Relaxed structures: Fm-3m CsF(110) on Pbam Bi2Al4O9(100)

2 cells of CsF(110) on 1 of Bi2Al4O9(100), with [001] along [001]; the film is strained by −3.7% and −4.6% in the plane and +4.6% along its normal. The learned potential PET-MAD placed the film on the substrate, for up to three pairs of terminations. DFT then relaxed up to 6 Å on each side of the interface, with the rest of the substrate held and the rest of the film rigid, and the same atoms of each slab alone.

The interface (20 Al, 10 Bi, 18 Cs, 18 F and 45 O atoms), relaxed in r2SCAN+rVV10:
111
Lattice="5.6766 0 0 0 8.1016 0 0 0 53.76" pbc="T T F"
Bi 0.001 1.064 7.047
O 0.001 7.503 8.259
O 1.371 1.789 8.37
O 4.304 1.779 8.375
O 2.837 7.452 8.461
Al 2.838 2.262 9.143
Al 1.436 7.83 9.425
Al 4.241 7.832 9.421
O 2.837 3.84 9.764
O 5.676 0.478 10.497
O 2.834 0.953 10.464
O 1.448 6.399 10.566
O 4.227 6.402 10.567
Al 2.839 5.299 10.69
Bi 0 2.693 10.816
Bi 5.676 6.749 12.091
Al 2.837 1.318 12.235
O 0 4.592 12.278
O 1.407 2.356 12.414
O 4.268 2.356 12.412
O 2.838 4.758 12.358
O 2.838 0 13.379
Al 1.477 4.051 13.379
Al 4.199 4.051 13.379
O 2.838 3.345 14.437
O 1.421 5.721 14.353
O 4.256 5.721 14.353
O 0 3.496 14.481
Al 2.838 6.788 14.524
Bi 0 1.337 14.664
Bi 0 5.388 15.942
Al 2.838 2.737 16.082
O 0 7.547 16.125
O 2.838 7.396 16.169
O 1.421 1.67 16.253
O 4.256 1.67 16.253
Al 1.477 0 17.227
Al 4.199 0 17.227
O 2.838 4.051 17.227
O 1.421 6.432 18.201
O 4.256 6.432 18.201
O 0 0.554 18.328
O 2.838 0.706 18.284
Al 2.838 5.364 18.372
Bi 0 2.713 18.511
Bi 0 6.764 19.79
Al 2.838 1.313 19.93
O 0 4.605 19.973
O 2.838 4.757 20.017
O 1.421 2.381 20.101
O 4.256 2.381 20.101
O 2.838 0 21.075
Al 1.477 4.051 21.075
Al 4.199 4.051 21.075
O 4.292 5.744 21.988
O 2.832 3.352 22.099
O 1.428 5.755 22.083
O 0.008 3.517 22.188
Al 2.877 6.781 22.22
Bi 5.654 1.352 22.369
Bi 5.663 5.426 23.629
Al 2.768 2.797 23.758
O 1.415 1.654 23.907
O 4.192 1.746 23.89
O 5.643 7.637 23.913
O 3.03 7.103 24.007
O 2.682 4.229 24.719
Al 4.148 0.326 24.996
Al 1.278 0.23 25.115
Al 2.822 5.823 25.303
O 1.283 6.42 25.855
O 2.739 0.654 25.992
O 5.502 0.503 26.22
O 4.074 6.036 26.47
Bi 5.663 6.849 27.477
Cs 2.824 4.315 28.651
Cs 2.79 0.613 28.88
F 5.655 4.798 28.978
F 5.583 0.493 29.357
F 2.823 6.447 30.859
F 2.827 2.575 31.101
Cs 5.663 2.692 31.126
Cs 5.663 6.575 31.344
Cs 2.833 0.543 33.278
Cs 2.826 4.586 33.309
F 5.672 0.611 33.36
F 5.663 4.568 33.457
F 2.831 2.571 35.54
Cs 5.669 2.571 35.54
F 2.831 6.621 35.54
Cs 5.669 6.621 35.54
Cs 2.831 0.545 37.74
F 5.669 0.545 37.74
Cs 2.831 4.596 37.74
F 5.669 4.596 37.74
F 2.831 2.571 39.94
Cs 5.669 2.571 39.94
F 2.831 6.621 39.94
Cs 5.669 6.621 39.94
F 5.663 0.552 42.086
F 5.663 4.603 42.086
Cs 2.827 0.539 42.189
Cs 2.827 4.59 42.189
Cs 5.667 2.57 44.346
Cs 5.667 6.621 44.346
F 2.826 2.563 44.576
F 2.826 6.614 44.576
F 5.665 0.553 46.379
F 5.665 4.604 46.379
Cs 2.829 0.531 46.656
Cs 2.829 4.582 46.656

The strained slab of Fm-3m CsF(110) alone (18 Cs and 18 F atoms), relaxed in r2SCAN+rVV10:
36
Lattice="5.6766 0 0 0 8.1016 0 0 0 32" pbc="T T F"
Cs 2.83 0.553 7.158
Cs 2.83 4.604 7.158
F 5.668 0.558 7.375
F 5.668 4.609 7.375
F 2.831 2.579 9.219
F 2.831 6.63 9.219
Cs 5.67 2.582 9.41
Cs 5.67 6.633 9.41
Cs 2.834 0.555 11.563
F 5.673 0.558 11.648
Cs 2.834 4.606 11.563
F 5.673 4.609 11.648
F 2.837 2.582 13.8
Cs 5.676 2.582 13.8
F 2.837 6.633 13.8
Cs 5.676 6.633 13.8
Cs 2.837 0.557 16
F 5.676 0.557 16
Cs 2.837 4.608 16
F 5.676 4.608 16
F 2.837 2.582 18.2
Cs 5.676 2.582 18.2
F 2.837 6.633 18.2
Cs 5.676 6.633 18.2
F 5.67 0.564 20.345
F 5.67 4.615 20.345
Cs 2.833 0.551 20.449
Cs 2.833 4.602 20.449
Cs 5.673 2.582 22.605
Cs 5.673 6.633 22.605
F 2.832 2.574 22.835
F 2.832 6.625 22.835
F 5.672 0.564 24.638
F 5.672 4.615 24.638
Cs 2.836 0.543 24.916
Cs 2.836 4.594 24.916
